Relaxed structures from a DFT study of the reaction Ga(CH3)3(g) → Ga(CH3)2* + CH3* (dissociative adsorption; Ga(CH3)2 goes to the N rest atom and CH3 to the Ga adatom) at an adatom and the nearest rest atom (bare Ga and bare N) on clean GaN(000-1)-2×2 with Ga adatoms

They can include metastable forms and reference structures, such as a clean host or a free molecule. Learned potentials proposed many of the starting structures, and made any amorphous part.

A slab (C3Ga52H27N51), relaxed in r2SCAN+rVV10 with the first 45 atoms held:
133
Lattice="11.0051 0 0 -5.5026 9.5307 0 0 0 27.5" pbc="T T F"
H 0.884 0.057 6
H 2.359 0.795 6
H 7.762 2.325 6
H 6.386 3.234 6
H 7.861 3.972 6
H 2.26 5.502 6
H 0.884 6.411 6
H 2.359 7.149 6
H -3.243 8.679 6
N 1.834 0 6.337
N 7.337 3.177 6.337
N 1.834 6.354 6.337
H 7.337 0 6.707
H -0.917 1.588 6.707
H 4.586 1.588 6.707
H 1.834 3.177 6.707
H -0.917 4.765 6.707
H 4.585 4.765 6.707
H -3.668 6.354 6.707
H -0.917 7.942 6.707
H 4.585 7.942 6.707
Ga 1.834 0 8.277
Ga 7.337 0 8.277
Ga -0.917 1.588 8.277
Ga 4.586 1.588 8.277
Ga 1.834 3.177 8.277
Ga 7.337 3.177 8.277
Ga -0.917 4.765 8.277
Ga 4.585 4.765 8.277
Ga -3.668 6.354 8.277
Ga 1.834 6.354 8.277
Ga -0.917 7.942 8.277
Ga 4.585 7.942 8.277
N 3.668 0 8.915
N 9.171 0 8.915
N 0.917 1.588 8.915
N 6.42 1.588 8.915
N -1.834 3.177 8.915
N 3.668 3.177 8.915
N 0.917 4.765 8.915
N 6.42 4.765 8.915
N -1.834 6.354 8.915
N 3.668 6.354 8.915
N -4.585 7.942 8.915
N 0.917 7.942 8.915
Ga 3.664 3.184 10.85
Ga 9.168 0.004 10.855
Ga 0.92 1.586 10.855
Ga 6.431 1.59 10.862
Ga 9.166 3.172 10.867
Ga 0.924 4.767 10.867
Ga 6.421 4.761 10.855
Ga 3.663 6.348 10.867
Ga -1.836 6.358 10.855
Ga -4.578 7.944 10.867
Ga 0.918 7.941 10.855
Ga -1.841 9.522 10.862
N 1.832 0.01 11.526
N -0.904 1.589 11.512
N 4.586 1.587 11.456
N 1.831 3.166 11.521
N 7.329 3.184 11.526
N -0.916 4.764 11.469
N 4.597 4.763 11.521
N 7.33 6.342 11.512
N 1.828 6.364 11.518
N -0.906 7.945 11.52
N 4.586 7.941 11.469
N 1.826 9.523 11.521
Ga 4.586 1.588 13.366
Ga -0.917 4.765 13.394
Ga 4.586 7.942 13.394
Ga 1.818 0.024 13.48
Ga -0.894 1.588 13.465
Ga 1.818 3.152 13.474
Ga 7.323 3.203 13.48
Ga 4.615 4.767 13.474
Ga 7.325 6.334 13.465
Ga 1.823 6.373 13.47
Ga -0.888 7.941 13.474
Ga 1.821 9.504 13.474
N 3.682 0.021 14.046
N 9.171 -0.001 14.03
N 6.395 1.588 14.046
N -1.833 3.177 14.031
N 3.681 3.155 14.044
N 0.916 4.765 14.031
N -1.834 6.353 14.029
N 3.669 6.354 14.031
N -4.586 7.942 14.031
N 0.912 1.589 14.265
N 6.422 4.77 14.266
N 0.92 7.938 14.265
Ga 3.71 0.071 15.949
Ga 6.337 1.587 15.949
Ga 3.71 3.105 15.948
Ga -1.782 3.278 15.955
Ga 0.803 4.758 15.955
Ga -1.771 6.259 15.953
Ga 3.732 6.449 15.955
Ga 6.306 7.948 15.955
Ga 3.72 9.428 15.954
Ga 0.91 1.588 16.346
Ga 6.424 4.772 16.346
Ga 0.921 7.935 16.346
N -0.917 4.765 16.636
N 4.586 7.942 16.637
N 7.393 0.106 16.713
N 9.956 1.588 16.74
N 7.393 3.07 16.713
N 1.899 3.278 16.713
N 4.465 4.76 16.713
N 1.901 6.239 16.74
N -3.602 6.468 16.741
N -1.037 7.946 16.713
N -3.604 9.428 16.712
N 4.585 1.588 16.755
Ga 8.249 1.588 17.704
Ga 2.754 4.76 17.704
Ga -2.748 7.946 17.705
Ga 4.585 1.59 18.763
H 2.606 0.005 19.212
H 6.947 0.667 19.22
H 6.943 2.524 19.226
H 2.595 3.165 19.226
H 4.202 4.096 19.222
H -1.285 8.611 19.22
C 6.46 1.594 19.555
C 3.642 3.211 19.554
C -1.852 9.492 19.551
H 6.488 1.59 20.647
H 3.631 3.236 20.647
H -1.874 9.466 20.643
